Relaxed structures from a DFT study of interstitial H near the interface of amorphous HfO2 on amorphous SiO2

They can include metastable forms and reference structures, such as a clean host or a free molecule. Learned potentials proposed many of the starting structures, and made any amorphous part.

A periodic cell (HHf80O300Si70, charge +1), relaxed in HSE06:
451
Lattice="11 11 0 -11 11 0 0 0 24.3671" pbc="T T T"
O 7.04 14.774 0.035
Hf -2.906 7.386 0.127
Hf 3.351 10.774 0.149
O -3.839 14.746 0.141
Si -2.939 13.389 0.197
Si 7.96 13.441 0.178
Hf -3.005 18.446 0.215
Hf -7.638 10.765 0.251
O 1.212 3.265 0.548
O 0.831 8.757 0.534
O 1.456 14.162 0.477
Hf -6.59 7.587 0.876
Hf 4.311 7.615 0.897
O -3.921 12.295 0.945
O 6.945 12.353 0.896
O 0.933 19.702 0.911
O -1.729 2.865 1.08
Hf -0.404 4.625 1.141
O -1.591 13.764 1.067
O -4.694 8.029 1.2
O 6.193 8.112 1.17
O 1.665 11.34 1.167
Hf -0.06 15.358 1.199
Hf -0.144 10.413 1.335
O -9.318 11.277 1.296
O -1.88 19.908 1.346
O -1.93 8.746 1.385
Hf 7.22 10.187 1.428
Hf -0.243 21.575 1.439
O -2.255 5.872 1.507
Hf -3.711 10.101 1.471
O 3.991 11.923 1.828
O -7.416 9.31 1.867
O 3.453 9.299 1.87
O 8.912 11.283 1.93
O -6.967 11.919 1.879
O -2.47 17.396 1.949
O -1.95 11.141 1.975
Hf -8.714 13.128 2.045
Hf 2.266 13.066 2.126
O 0.744 16.876 2.202
O 0.664 5.856 2.288
O 3.471 17.73 2.438
O 3.451 6.715 2.485
O -6.844 14.397 2.534
O 4.134 14.402 2.533
Hf -5.32 12.983 2.716
Hf 5.638 12.998 2.699
O 0.071 1.304 2.849
O -5.119 10.829 2.937
O 5.839 10.839 2.924
O 0.184 12.381 2.916
O 0.233 9.143 2.967
O -3.584 14.034 2.998
O 7.346 14.067 2.976
Hf -1.815 1.94 3.122
Hf -1.764 12.87 3.096
O -1.169 15.2 3.12
Hf 1.658 18.638 3.082
O -1.198 4.129 3.238
Hf -3.088 5.023 3.228
Hf 1.648 7.638 3.227
O 7.472 9.102 3.202
Hf -1.837 19.107 3.239
O 0.115 20.356 3.192
O -3.446 9.13 3.278
O 1.412 14.514 3.253
O 1.447 3.405 3.391
Hf -1.637 8.307 3.395
Hf -3.103 16.003 3.368
Hf -7.247 10.484 3.488
Hf 3.756 10.466 3.486
O -5.01 5.534 3.65
Hf 4.023 5.112 3.7
Hf 4.026 16.125 3.68
O -5.023 16.496 3.704
O -8.484 12.012 3.884
O 2.549 12.019 3.931
H 0.169 20.84 4.037
O -0.122 18.133 4.239
Hf 0.391 4.99 4.316
O -2.622 6.694 4.345
O 8.147 11.605 4.34
Hf 0.384 16.047 4.277
O -0.066 7.12 4.387
O -8.286 8.788 4.38
O -2.816 11.586 4.35
O 2.764 8.781 4.458
O 2.19 17.021 4.523
O -2.721 17.695 4.529
O 2.193 5.977 4.587
O -5.686 12.708 4.624
O 5.297 12.726 4.615
Hf 6.713 10.035 4.832
Hf -4.309 10.069 4.837
Hf 1.117 1.966 4.978
Hf 1.082 12.971 4.98
O -1.015 13.342 5.128
O -0.994 2.295 5.169
O -6.305 10.156 5.195
O 4.727 10.154 5.187
O -1.832 20.089 5.204
O 3.865 3.892 5.327
O -1.718 9.109 5.294
O 3.846 14.9 5.298
O -4.859 8.156 5.442
O -3.331 4.448 5.451
O 6.142 8.146 5.496
O -3.33 15.431 5.492
O 4.457 6.293 5.6
O -10.728 11.071 5.582
O 4.467 17.286 5.566
Hf -4.458 6.216 5.745
O 0.271 11.19 5.701
O 1.261 14.891 5.726
O 1.27 3.87 5.798
Hf -4.472 17.211 5.839
O -0.809 5.307 6.007
O -0.819 16.339 5.952
Hf -6.898 8.367 6.104
Hf 4.115 8.378 6.138
Hf 9.173 11.34 6.05
Hf -1.816 11.351 6.08
Hf -1.247 18.347 6.124
Hf -1.172 7.305 6.193
Hf -6.572 13.209 6.346
Hf 4.423 13.216 6.334
Hf -1.885 3.621 6.585
Hf 2.741 5.159 6.589
O -8.605 12.633 6.6
O 2.395 12.668 6.604
Hf -1.839 14.629 6.603
Hf 2.729 16.158 6.565
O -3.704 10.662 6.68
O 7.29 10.658 6.673
O -2.93 6.809 7.07
O 0.454 8.049 7.121
O 8.361 12.843 7.123
O -2.623 12.857 7.14
O -2.918 17.827 7.141
O 0.419 19.052 7.059
Hf 0.814 10.087 7.241
Hf 0.809 21.074 7.212
O -8.245 9.7 7.32
O 2.764 9.719 7.345
O 3.119 18.021 7.408
O 3.15 7.023 7.464
O -6.126 11.559 7.518
O 4.868 11.567 7.517
O -5.1 13.885 7.584
O 5.895 13.891 7.576
O 9.793 10.324 7.722
O -1.203 10.324 7.761
O 3.414 3.677 7.93
O -5.942 8.732 7.858
O 5.068 8.749 7.903
O 3.409 14.704 7.914
O 0.001 3.067 7.997
O 1.249 5.513 8.024
O -5.146 5.78 8.029
O 0.013 14.084 7.968
O 1.231 16.517 8.003
O -5.138 16.776 8.048
Hf -4.245 11.984 8.217
Hf 6.75 11.988 8.205
Hf 1.816 2.249 8.501
O -2.192 4.262 8.477
Hf 1.826 13.248 8.506
O -2.173 15.277 8.484
O -10.143 11.478 8.651
O 0.874 11.475 8.692
Hf 1.643 18.425 8.745
Hf 1.66 7.419 8.787
Hf -6.984 10.326 8.924
Hf 4.023 10.341 8.943
Hf -3.198 6.047 8.953
Hf -3.182 17.048 9.002
Hf -0.173 4.637 9.247
Hf -5.884 15 9.238
Hf 5.111 15.009 9.228
O -1.2 6.497 9.268
Hf -6.102 7.366 9.317
Hf 4.891 7.373 9.344
Hf -0.165 15.646 9.255
O -1.199 17.485 9.33
O -7.693 12.251 9.489
O 3.329 12.283 9.498
O 0.415 19.951 9.534
O -7.824 8.469 9.628
O 0.417 8.946 9.582
O -4.923 10.438 9.566
O 6.091 10.458 9.574
O -2.58 12.115 9.629
O 8.424 12.133 9.614
O 3.177 8.485 9.664
Hf -0.919 10.801 9.737
Hf 10.074 10.824 9.704
O -4.077 7.606 9.788
O 6.916 7.599 9.826
O 3.827 5.765 9.928
O 3.838 16.764 9.906
O -5.039 13.198 10.029
O 5.966 13.213 10.032
O -4.13 4.632 10.165
O -4.124 15.613 10.182
O 1.385 3.534 10.275
O 1.389 14.543 10.262
O 1.086 6.266 10.489
O 1.104 17.293 10.481
O 9.06 9.282 10.628
Hf -3.026 13.895 10.577
Hf 7.973 13.914 10.563
O -1.944 9.263 10.654
O -1.158 3.693 10.883
Hf -0.589 7.675 10.903
O -1.161 14.687 10.884
Hf -0.57 18.711 10.906
Hf -3.958 9.35 10.982
Hf 7.049 9.365 10.985
O -7.018 14.619 10.994
O 3.986 14.633 11.002
O -0.172 0.91 11.114
O -0.186 11.914 11.138
O -7.123 10.562 11.249
O -5.889 8.323 11.269
O 5.116 8.346 11.287
O 3.893 10.589 11.256
Hf 2.603 5.061 11.449
Hf -6.824 12.646 11.377
Hf 4.199 12.667 11.396
Hf 2.611 16.078 11.445
Hf 0.272 2.61 11.901
O -2.033 6.623 11.872
Hf 0.282 13.62 11.891
O -1.995 17.676 11.928
O -3.664 10.888 12.14
O 7.345 10.895 12.149
Si -6.822 9.291 12.197
Si 4.176 9.315 12.207
O -8.635 12.883 12.341
O 2.37 12.876 12.347
O -3.167 13.429 12.432
O 7.864 13.433 12.421
O 0.362 7.846 12.587
O 0.377 18.964 12.58
O -5.583 12.545 12.88
O 5.451 12.566 12.898
O 1.041 15.369 12.944
O 1.01 4.341 12.989
O 3.494 5.901 13.001
O -3.732 8.191 12.954
O 7.271 8.228 12.979
O -8.053 8.685 13.042
O 2.918 8.715 13.016
Si -4.019 12.177 13.031
Si 7.015 12.189 13.041
O 3.494 16.896 13.01
Si -2.611 7.024 13.301
Si -2.579 18.099 13.347
O -5.77 9.726 13.385
O 5.215 9.752 13.406
O 0.327 1.902 13.78
Si -9.147 12.422 13.846
Si 1.83 12.425 13.845
O 0.319 12.951 13.774
O 1.886 10.85 13.986
O -9.014 10.851 13.991
O -3.306 5.825 14.118
Si 0.054 7.578 14.137
Si -4.822 8.654 14.126
Si 6.173 8.689 14.145
Si 0.078 18.656 14.124
O -3.25 16.917 14.208
O -1.362 4.159 14.335
O -1.552 7.755 14.289
O -1.336 15.199 14.256
O -1.52 18.86 14.314
Si 4.339 6.057 14.364
O -5.625 7.297 14.389
O 5.363 7.332 14.403
Si -8.671 9.356 14.397
Si 2.271 9.359 14.372
Si 0.26 15.597 14.399
Si 4.33 17.039 14.38
Si 0.239 4.549 14.455
O -3.582 11.906 14.559
O 7.492 11.91 14.56
O -5.893 15.643 14.588
O 5.046 15.602 14.625
O 0.442 17.178 14.615
O 0.432 6.127 14.695
O 0.956 8.634 14.944
O -8.188 13.14 14.904
O 2.791 13.124 14.91
O 0.997 19.665 14.969
Si -2.63 4.776 15.162
Si -2.554 15.801 15.163
O -3.937 9.365 15.271
O 7.065 9.396 15.293
O -7.595 9.333 15.598
O 3.36 9.352 15.557
O 3.494 6.299 15.742
Si -3.37 10.845 15.732
Si 7.711 10.853 15.739
O -3.74 14.849 15.748
O -3.802 3.813 15.763
O 0.708 3.852 15.834
O 0.731 14.922 15.785
O 3.512 17.328 15.766
Si -5.357 14.942 15.952
Si 5.581 14.898 15.99
O -6.016 13.49 16.24
O -1.838 10.924 16.266
O 9.256 10.884 16.263
O 4.92 13.445 16.297
O -1.982 5.557 16.416
Si -7.552 13.016 16.381
Si 3.369 13 16.411
O -1.803 16.457 16.434
O 0.257 12.485 16.815
O 0.366 1.395 16.883
Si 3.361 9.963 17.049
O -4.264 11.255 17.003
O 6.888 11.299 17.044
O -7.785 11.538 16.955
O 3.053 11.53 16.969
Si 0.938 2.919 17.129
Si -7.63 9.956 17.087
Si 0.867 13.986 17.09
Si 4.22 6.212 17.196
O -5.895 15.844 17.204
O 5.041 15.801 17.241
Si 4.265 17.235 17.208
O 2.541 2.932 17.362
O -5.518 7.284 17.404
Si -1.014 11.685 17.441
O 2.463 13.942 17.37
O 5.314 7.371 17.469
Si 10.059 11.619 17.476
O 4.806 9.877 17.668
O -6.246 9.732 17.821
Si -2.027 5.726 18.01
O -8.681 9.149 18.014
O 2.409 9.078 18
Si -2.05 16.727 18.001
Si -4.841 10.358 18.191
Si 6.198 10.405 18.171
O -1.875 12.817 18.247
O -3.346 17.609 18.156
O 3.107 6.471 18.341
O 9.208 12.773 18.257
O 0.114 14.51 18.432
O 3.188 17.604 18.357
O 0.223 3.429 18.494
O -0.705 6.504 18.498
O -3.27 6.574 18.481
O -3.931 9.063 18.528
Si -4.495 7.547 18.627
Si 6.468 7.549 18.585
O 7.024 9.068 18.555
O 10.413 10.541 18.641
O -0.603 10.606 18.578
O -0.796 17.5 18.638
O -2.221 4.3 18.725
O -2.34 15.343 18.771
Si -1.255 3.074 19.068
Si 2.636 7.865 19.054
Si -1.341 14.122 19.054
Si 2.6 18.948 19.077
O -5.001 11.29 19.477
O 6.009 11.311 19.471
O 1.259 7.604 19.787
O 1.242 18.573 19.804
Si -0.284 7.222 19.874
Si -0.293 18.197 19.993
O 5.973 7.122 20.07
O -5.14 7.225 20.075
Si -1.09 10.2 20.07
Si 9.919 10.174 20.145
O 3.698 8.34 20.196
O -1.101 8.592 20.174
O -7.397 8.473 20.251
O -1.102 19.568 20.31
O -2.561 10.769 20.405
O 8.448 10.762 20.441
O -1.287 2.858 20.687
Si -3.957 11.523 20.663
Si 7.046 11.523 20.667
O -1.327 13.903 20.673
O -3.779 13.107 20.809
O 7.241 13.105 20.808
O -0.5 6.176 21.099
Si 4.78 7.526 21.085
Si -6.311 7.627 21.103
O -0.085 10.88 21.145
O -0.435 17.153 21.233
O -0.074 21.845 21.233
Si -2.608 2.87 21.631
Si -2.635 13.881 21.636
O 4.027 6.23 21.69
O 3.914 17.332 21.683
O -3.126 4.355 21.974
O -4.644 10.964 22
O 6.336 10.956 21.988
O -3.186 15.345 22.027
O 5.438 8.475 22.249
O -5.62 8.52 22.289
O 1.037 12.851 22.533
O 1.054 1.812 22.608
O 1.086 7.47 22.636
Si 0.452 11.321 22.59
O 5.268 15.294 22.562
Si -0.305 6.581 22.654
Si -10.558 11.297 22.682
O 2.681 15.09 22.703
O 2.635 4.09 22.766
O -5.753 15.206 22.776
Si 3.926 16.165 22.816
Si -0.325 17.489 22.813
Si 3.913 5.127 22.886
O 1.739 10.261 22.899
O 1.014 18.441 22.92
Si -4.837 9.748 23.003
Si 6.152 9.732 22.98
O -2.437 13.074 23.045
Si -4.262 4.692 23.085
O -1.515 7.49 23.141
O -9.329 10.205 23.108
O 8.544 13.085 23.06
Si -4.262 15.644 23.209
O -1.574 18.342 23.276
Si 2.147 13.708 23.361
Si 2.001 2.793 23.509
O -4.17 6.221 23.504
Si 1.614 8.683 23.52
O -0.231 5.336 23.696
O -4.19 17.166 23.651
O 3.212 8.64 23.831
O -3.465 9.357 23.769
O 7.529 9.374 23.762
O -0.523 11.051 23.82
O 3.294 12.657 23.763
O -0.239 16.207 23.823
Si 1.582 19.639 23.793
O -7.802 8.608 23.924
O 10.44 11.073 23.901
O -7.869 12.814 24.139
O 3.991 16.908 24.245
O 3.905 5.936 24.272
O -5.685 10.307 24.282
O 5.311 10.3 24.264

A periodic cell (HHf80O300Si70, net moment 1 μB), relaxed in HSE06:
451
Lattice="11 11 0 -11 11 0 0 0 24.3671" pbc="T T T"
Hf -2.958 7.388 0.126
O 7.029 14.77 0.051
Hf -7.61 10.823 0.236
Hf 3.286 10.773 0.196
Si -2.831 13.436 0.245
Si 7.946 13.432 0.187
O -3.783 14.759 0.17
Hf -2.979 18.47 0.229
O 1.464 14.093 0.41
O 1.243 3.318 0.546
O 0.868 8.626 0.484
Hf -6.653 7.544 0.801
O 0.943 19.88 0.801
Hf 4.324 7.634 0.919
O 6.922 12.345 0.894
O -3.797 12.312 0.987
O -1.733 2.864 1.075
Hf -0.407 4.62 1.135
O -4.725 8.105 1.148
O -1.499 13.826 1.122
O 6.2 8.12 1.197
Hf -0.172 10.248 1.165
O 1.548 11.357 1.217
O -1.912 8.764 1.346
O -9.298 11.392 1.28
Hf 0.122 15.464 1.293
O -1.883 19.934 1.347
Hf 7.222 10.182 1.45
Hf -0.227 21.66 1.445
O -2.281 5.89 1.496
Hf -3.676 10.124 1.458
O -7.463 9.357 1.839
O 3.919 11.928 1.843
O 3.384 9.287 1.9
O 8.899 11.312 1.921
O -6.897 11.954 1.854
O -1.78 11.169 2.012
Hf -8.607 13.207 2.02
O -2.479 17.428 1.968
Hf 2.232 13.159 2.179
O 0.632 17.249 2.193
O 0.645 5.868 2.278
O 3.46 6.714 2.495
O -6.796 14.417 2.518
O 3.654 17.71 2.489
O 4.156 14.355 2.569
Hf 1.874 18.856 2.6
Hf -5.257 12.993 2.72
Hf 5.632 12.966 2.719
O 1.593 15.036 2.79
O 0.034 1.27 2.925
O 0.242 9.125 2.918
O -5.074 10.84 2.926
O 5.785 10.807 2.918
O -3.505 14.039 3.031
O 7.326 14.062 2.962
Hf -1.843 1.944 3.14
O 0.332 12.806 3.117
Hf -1.705 12.908 3.125
O 0.119 20.351 3.125
O -1.209 4.128 3.225
Hf -3.108 5.018 3.213
Hf 1.659 7.638 3.218
O -3.418 9.127 3.235
O 7.498 9.128 3.22
O -1.094 15.296 3.168
Hf -1.795 19.113 3.247
O 1.44 3.417 3.347
Hf -1.616 8.308 3.392
Hf -3.056 16.032 3.381
Hf -7.21 10.513 3.495
Hf 3.7 10.486 3.512
Hf 4.041 5.123 3.705
O -5.013 5.491 3.674
Hf 3.982 16.095 3.692
O -5.006 16.471 3.705
O -8.442 12.06 3.855
O 2.554 12.093 3.998
H 0.24 20.778 3.99
Hf 0.377 4.992 4.3
O -2.616 6.683 4.329
O -8.197 8.84 4.286
O -2.789 11.572 4.343
O 8.102 11.623 4.341
Hf 0.437 16.249 4.264
O -0.065 7.125 4.389
O -0.27 18.18 4.383
O 2.732 8.785 4.479
O -2.782 17.722 4.549
O 2.184 5.969 4.578
O -5.671 12.731 4.607
O 5.318 12.69 4.643
O 2.261 17.013 4.647
Hf -4.277 10.042 4.824
Hf 6.684 10.038 4.831
Hf 1.096 1.949 4.922
Hf 1.036 12.885 5.135
O -1.013 2.283 5.168
O 9.125 9.14 5.242
O -6.259 10.18 5.202
O 4.685 10.158 5.199
O -1.06 13.271 5.213
O 3.844 3.884 5.31
O -1.751 9.089 5.289
O 3.872 14.872 5.347
O -3.323 4.427 5.447
O -4.863 8.137 5.39
O 6.102 8.154 5.493
O -3.319 15.434 5.503
O 4.449 6.284 5.587
O -10.731 11.066 5.564
O 1.255 14.842 5.553
O 4.498 17.258 5.604
Hf -4.461 6.196 5.714
O 1.25 3.849 5.768
O 0.247 11.114 5.792
Hf -4.477 17.216 5.818
O -0.814 5.291 6
Hf -6.919 8.354 6.031
Hf 9.163 11.301 6.03
O -0.793 16.344 6.018
Hf 4.091 8.373 6.143
Hf -1.849 11.356 6.118
Hf -1.194 7.279 6.187
Hf -1.264 18.372 6.155
Hf -6.593 13.201 6.323
Hf 4.427 13.191 6.356
Hf -1.892 3.592 6.584
Hf 2.714 5.143 6.567
O -8.626 12.617 6.575
Hf -1.828 14.644 6.599
Hf 2.74 16.154 6.552
O 7.267 10.645 6.679
O -3.727 10.666 6.674
O 2.41 12.64 6.685
O -2.948 6.782 7.068
O 0.423 7.999 7.14
O 8.361 12.814 7.127
O 0.419 19.063 7.093
O -2.653 12.869 7.176
O -2.966 17.809 7.15
Hf 0.817 21.083 7.185
O -8.242 9.691 7.271
O 3.11 7.008 7.428
O 2.726 9.706 7.393
Hf 0.757 10.023 7.37
O 3.144 18.009 7.421
O 4.864 11.539 7.549
O -6.139 11.566 7.501
O -5.13 13.893 7.562
O 5.9 13.861 7.602
O 9.799 10.318 7.721
O -5.95 8.73 7.814
O -1.268 10.315 7.815
O 3.394 3.663 7.911
O 5.046 8.716 7.917
O 0.046 14.089 7.944
O -0.012 3.047 7.996
O 1.245 5.473 8.034
O 3.404 14.678 7.954
O 1.243 16.507 7.996
O -5.16 5.746 8.059
O -5.173 16.767 8.075
Hf -4.271 12.001 8.213
Hf 6.758 11.957 8.212
Hf 1.807 2.237 8.475
O -2.2 4.242 8.48
O -2.177 15.249 8.511
O -10.131 11.455 8.649
Hf 1.835 13.233 8.562
Hf 1.638 18.419 8.731
Hf 1.671 7.373 8.795
O 0.816 11.489 8.761
Hf -6.992 10.31 8.883
Hf -3.212 6.02 8.955
Hf 4.019 10.316 8.963
Hf -3.196 17.032 8.996
Hf -5.905 14.999 9.213
Hf 5.102 14.994 9.24
Hf -0.161 15.644 9.245
Hf -0.189 4.614 9.251
O -1.212 6.476 9.269
Hf -6.116 7.356 9.261
O -1.212 17.476 9.331
Hf 4.895 7.355 9.372
O 0.424 8.93 9.547
O -4.938 10.434 9.55
O -7.697 12.244 9.467
O 3.319 12.245 9.534
O -7.834 8.473 9.602
O 6.093 10.423 9.588
O -2.598 12.13 9.643
O 8.418 12.103 9.628
O 0.408 19.94 9.571
O 3.178 8.453 9.685
Hf 10.085 10.787 9.701
O -4.091 7.599 9.762
Hf -0.979 10.84 9.78
O 3.784 5.762 9.913
O 6.919 7.577 9.852
O 3.832 16.764 9.923
O -5.046 13.199 10.004
O 5.95 13.19 10.064
O -4.126 4.606 10.182
O -4.152 15.616 10.187
O 1.376 3.513 10.273
O 1.378 14.537 10.281
O 1.068 6.245 10.499
O 1.091 17.277 10.472
O -1.957 9.25 10.649
O 9.057 9.262 10.644
Hf -3.025 13.926 10.555
Hf 7.962 13.885 10.573
O -1.166 3.663 10.889
Hf -0.596 7.673 10.88
O -1.157 14.699 10.89
Hf -0.57 18.688 10.916
Hf -3.983 9.335 10.958
Hf 7.052 9.348 10.999
O -7.025 14.612 10.979
O 3.973 14.62 11.016
O -0.169 0.883 11.112
O -5.902 8.312 11.243
O -7.137 10.554 11.234
O -0.24 11.914 11.211
O 5.118 8.326 11.32
O 3.898 10.572 11.283
Hf -6.828 12.634 11.344
Hf 2.588 5.037 11.445
Hf 4.201 12.655 11.414
Hf 2.611 16.079 11.441
Hf 0.271 2.582 11.892
O -2.025 6.608 11.86
Hf 0.269 13.628 11.917
O -1.987 17.664 11.968
O -3.66 10.882 12.106
Si -6.827 9.284 12.175
Si 4.177 9.299 12.233
O 7.326 10.88 12.167
O -8.629 12.876 12.332
O 2.359 12.868 12.357
O -3.176 13.438 12.406
O 7.856 13.416 12.438
O 0.348 7.872 12.571
O 0.392 18.953 12.585
O -5.586 12.532 12.848
O -3.737 8.174 12.93
O 5.44 12.558 12.93
O 1.011 4.319 12.982
O 3.491 5.88 12.995
O 7.276 8.226 13.007
O -8.042 8.679 13.046
O 2.916 8.703 13.042
Si -4.021 12.175 12.988
O 1.032 15.378 12.959
O 3.489 16.898 13.012
Si 7.004 12.177 13.058
Si -2.613 7.012 13.282
O -5.762 9.718 13.356
O 5.207 9.741 13.439
Si -2.566 18.109 13.381
O 0.336 1.875 13.775
Si -9.13 12.424 13.84
O 0.321 12.961 13.804
Si 1.828 12.424 13.858
O 1.885 10.847 14.005
O -8.956 10.86 14.011
O -3.31 5.812 14.097
Si 0.046 7.579 14.117
Si -4.818 8.649 14.102
Si 0.092 18.668 14.132
Si 6.168 8.675 14.165
O -1.364 4.146 14.31
O -1.562 7.745 14.278
O -1.337 15.202 14.28
O -3.234 16.941 14.266
O -1.504 18.889 14.329
Si 0.234 4.542 14.438
Si 4.331 6.041 14.359
O -5.62 7.295 14.386
O 5.355 7.316 14.405
Si -8.639 9.356 14.406
Si 2.263 9.354 14.391
Si 0.259 15.609 14.412
Si 4.329 17.041 14.376
O -3.581 11.911 14.516
O 7.481 11.895 14.577
O -5.891 15.634 14.594
O 5.043 15.603 14.622
O 0.436 17.189 14.636
O 0.427 6.122 14.66
O 0.942 8.626 14.945
O 2.799 13.119 14.92
O -8.191 13.174 14.896
O 1.019 19.676 14.97
Si -2.63 4.762 15.135
O -3.924 9.367 15.238
Si -2.547 15.803 15.198
O 7.05 9.38 15.323
O -7.564 9.319 15.611
O 3.343 9.347 15.587
O -3.8 3.801 15.743
O 3.479 6.285 15.734
Si -3.37 10.854 15.688
O 0.692 3.854 15.827
Si 7.687 10.843 15.761
O -3.742 14.854 15.775
O 0.746 14.937 15.795
O 3.514 17.332 15.765
Si -5.362 14.942 15.964
Si 5.587 14.906 15.986
O -1.842 10.957 16.228
O 9.228 10.878 16.292
O -6.03 13.493 16.258
O 4.921 13.461 16.312
O -1.978 5.538 16.39
Si -7.571 13.026 16.377
Si 3.374 13.004 16.421
O -1.778 16.431 16.474
O 0.263 12.498 16.811
O 0.335 1.401 16.889
O -4.277 11.265 16.945
O -7.819 11.54 16.924
O 3.065 11.535 16.987
Si 0.911 2.925 17.126
Si -7.624 9.964 17.092
Si 3.348 9.964 17.075
O 6.848 11.3 17.053
Si 0.874 13.996 17.094
Si 4.21 6.215 17.187
O -5.909 15.847 17.21
O 5.077 15.833 17.233
Si 4.273 17.253 17.203
O 2.515 2.929 17.364
O -5.539 7.335 17.403
O 5.307 7.376 17.441
Si -1.016 11.695 17.416
O 2.469 13.947 17.38
Si 10.035 11.623 17.494
O 4.782 9.861 17.719
O -6.254 9.799 17.867
Si -2.042 5.723 17.981
O -8.667 9.143 18.016
O 2.381 9.088 18.021
Si -2.054 16.724 18.033
O -3.374 17.58 18.135
Si -4.826 10.406 18.172
Si 6.184 10.396 18.19
O 3.101 6.482 18.333
O -1.86 12.818 18.256
O 9.181 12.778 18.271
O -3.271 6.612 18.415
O 0.121 14.52 18.436
O 3.195 17.597 18.358
O 0.188 3.446 18.483
O -0.707 6.471 18.475
O -3.928 9.103 18.513
O 7.033 9.06 18.529
O -0.619 10.574 18.512
Si 6.459 7.547 18.56
Si -4.491 7.585 18.609
O -2.265 4.307 18.71
O 10.394 10.549 18.659
O -0.833 17.532 18.682
O -2.331 15.342 18.813
Si -1.288 3.091 19.067
Si 2.618 7.864 19.061
Si -1.324 14.121 19.071
Si 2.612 18.942 19.081
O -4.921 11.386 19.424
O 6.001 11.284 19.502
O 1.239 7.575 19.78
O 1.249 18.569 19.793
Si -0.305 7.194 19.854
O 5.959 7.137 20.046
Si -1.076 10.17 20.014
Si -0.285 18.215 20.029
O -5.107 7.25 20.066
O -1.131 8.564 20.12
O 3.671 8.336 20.21
Si 9.914 10.201 20.173
O -7.382 8.46 20.257
O -2.514 10.784 20.402
O -1.066 19.599 20.366
O 8.428 10.752 20.468
O -1.309 2.891 20.686
Si -3.911 11.537 20.653
Si 7.034 11.528 20.696
O -1.286 13.896 20.687
O 7.235 13.113 20.795
O -3.73 13.109 20.881
O -0.002 10.81 21.041
O -0.549 6.16 21.082
Si 4.787 7.546 21.081
Si -6.288 7.615 21.103
O 10.907 10.935 21.23
O -0.403 17.167 21.264
Si -2.628 2.884 21.635
O 3.945 17.292 21.635
O 4.067 6.245 21.708
Si -2.573 13.89 21.679
O -4.648 10.914 21.928
O -3.15 4.367 21.986
O 6.325 11.003 22.034
O -3.133 15.354 22.057
O 5.454 8.51 22.218
O -5.601 8.491 22.308
Si 0.471 11.252 22.507
O 1.033 12.782 22.472
O 1.065 1.903 22.588
Si -0.335 6.559 22.639
O 1.075 7.426 22.575
O 2.679 15.015 22.62
O 5.254 15.255 22.569
Si -10.551 11.391 22.67
O 2.668 4.144 22.761
O -5.707 15.216 22.799
Si 3.895 16.114 22.765
Si -0.244 17.519 22.843
O 1.039 18.557 22.849
Si 3.965 5.147 22.906
O 1.745 10.202 22.887
Si -4.831 9.753 22.995
Si 6.123 9.758 23.003
O -9.298 10.32 23.041
Si -4.29 4.679 23.103
O -1.543 7.464 23.145
O -2.338 13.108 23.093
O 8.519 13.092 23.057
Si -4.215 15.656 23.235
Si 2.135 13.645 23.315
O -1.527 18.314 23.326
Si 2.023 2.854 23.503
O -4.228 6.209 23.528
Si 1.655 8.608 23.466
O -0.248 5.315 23.679
O -0.558 10.932 23.682
O 3.281 12.577 23.691
O -4.16 17.181 23.659
Si 1.626 19.754 23.701
O 3.235 8.601 23.817
O -7.761 8.724 23.838
O -3.447 9.385 23.752
O 7.504 9.393 23.777
O 10.463 11.166 23.899
O -0.03 16.275 23.859
O -7.836 12.885 24.129
O -5.654 10.4 24.247
O 3.892 16.874 24.185
O 3.958 5.944 24.299
O 5.248 10.278 24.28
